Relaxed structures from a DFT study of a free-standing (100) film of 8 cation layers cut from rutile (P42/mnm) TiO2; bare

They can include metastable forms, forms that only their symmetry keeps from distorting, and reference structures, such as a clean host or a free molecule. Many lattices were held, and may come from another functional. Learned potentials proposed many of the starting structures, and made any amorphous part.

A film (16 O and 8 Ti atoms), relaxed in r2SCAN+rVV10:
24
Lattice="2.9507 0 0 0 4.5839 0 0 0 31.9" pbc="T T F"
O 1.474 4.005 6.977
Ti 2.95 4.508 7.946
O 1.475 1.12 8.733
O 2.95 3.318 9.331
Ti 1.475 2.263 10.185
O 2.95 1.453 11.078
O 1.475 3.755 11.619
Ti 2.947 4.573 12.52
O 1.476 0.972 13.396
O 0 3.257 13.911
Ti 1.472 2.289 14.793
O 2.95 1.451 15.695
O 1.475 3.743 16.205
Ti 2.947 4.581 17.107
O 1.476 0.964 17.989
O 0.001 3.264 18.503
Ti 1.472 2.281 19.38
O 0 1.463 20.28
O 1.475 3.745 20.821
Ti 2.95 4.555 21.714
O 1.475 1.025 22.569
O 0 3.411 23.166
Ti 1.475 2.216 23.953
O 2.95 1.713 24.923
